Relaxed crystal structures

Mg2NbN3 (Ama2), relaxed in r2SCAN:
{"group": "Ama2", "cell": {"a": 5.837, "b": 8.105, "c": 8.161}, "sites": [["Nb", "4b", 0.25, 0.1277, 0.875], ["Mg", "4b", 0.25, 0.3744, 0.1181], ["Mg", "4a", 0, 0, 0.2371], ["N", "4b", 0.25, 0.1192, 0.1046], ["N", "4b", 0.25, 0.3617, 0.8584], ["N", "4a", 0, 0, 0.7604]]}

Mg2NbN3 (P42/mmc), relaxed in r2SCAN:
{"group": "P4_2/mmc", "cell": {"a": 5.759, "c": 5.844}, "sites": [["Nb", "2e", 0, 0, 0.25], ["Mg", "4k", 0.2626, 0.5, 0.5], ["N", "4j", 0.2318, 0, 0], ["N", "2f", 0.5, 0.5, 0.25]]}

Mg2NbN3 (Ccc2), relaxed in r2SCAN:
{"group": "Ccc2", "cell": {"a": 10.111, "b": 17.07, "c": 4.234}, "sites": [["Nb", "8d", 0.2875, 0.1609, 0], ["Mg", "8d", 0.8988, 0.2365, -0.0132], ["Mg", "8d", 0.606, 0.0587, -0.0159], ["N", "8d", 0.1071, 0.2445, 0.9834], ["N", "8d", 0.3901, 0.067, 0.9803], ["N", "8d", 0.7397, 0.1572, 0.9761]]}

Mg2SbN3 (Ccc2), no spin, relaxed in r2SCAN:
{"group": "Ccc2", "cell": {"a": 9.268, "b": 16.021, "c": 5.401}, "sites": [["Sb", "8d", 0.2922, 0.1621, 0], ["Mg", "8d", 0.8937, 0.226, -0.0144], ["Mg", "8d", 0.6117, 0.059, -0.0141], ["N", "8d", 0.1081, 0.2255, 0.8832], ["N", "8d", 0.3865, 0.0642, 0.8668], ["N", "8d", 0.7144, 0.1613, 0.8628]]}

Mg2NbN3 (Amm2), relaxed in r2SCAN:
{"group": "Amm2", "cell": {"a": 3.432, "b": 8.04, "c": 7.866}, "sites": [["Nb", "2a", 0, 0, 0], ["N", "2b", 0.5, 0, 0.8599], ["N", "4d", 0, 0.1925, 0.1348], ["Mg", "4e", 0.5, 0.2833, 0.2198]]}

Mg2NbN3 (P42/mnm), relaxed in r2SCAN:
{"group": "P4_2/mnm", "cell": {"a": 8.198, "c": 5.743}, "sites": [["Nb", "4f", 0.1282, 0.1282, 0], ["Mg", "4f", 0.372, 0.372, 0], ["Mg", "4d", 0, 0.5, 0.25], ["N", "4e", 0, 0, 0.2411], ["N", "8i", 0.1125, 0.3573, 0]]}

Mg2NbN3 (I4/m), relaxed in r2SCAN:
{"group": "I4/m", "cell": {"a": 8.521, "c": 10.413}, "sites": [["Nb", "8h", 0.2872, 0.1296, 0], ["N", "8h", 0.1028, 0.2682, 0], ["Mg", "16i", 0.2987, 0.1192, 0.329], ["N", "16i", 0.1171, 0.2971, 0.3458]]}

Mg2NbN3 (Cmme), relaxed in r2SCAN:
{"group": "Cmme", "cell": {"a": 4.332, "b": 10.94, "c": 6.567}, "sites": [["Mg", "8m", 0, 0.0912, 0.1597], ["Nb", "4g", 0, 0.25, 0.673], ["N", "4g", 0, 0.25, 0.3569], ["N", "8m", 0, 0.103, 0.8309]]}

Mg2SbN3 (Cmme), no spin, relaxed in r2SCAN:
{"group": "Cmme", "cell": {"a": 4.431, "b": 11.342, "c": 6.319}, "sites": [["Mg", "8m", 0, 0.0864, 0.1689], ["Sb", "4g", 0, 0.25, 0.6817], ["N", "4g", 0, 0.25, 0.3586], ["N", "8m", 0, 0.0984, 0.8279]]}
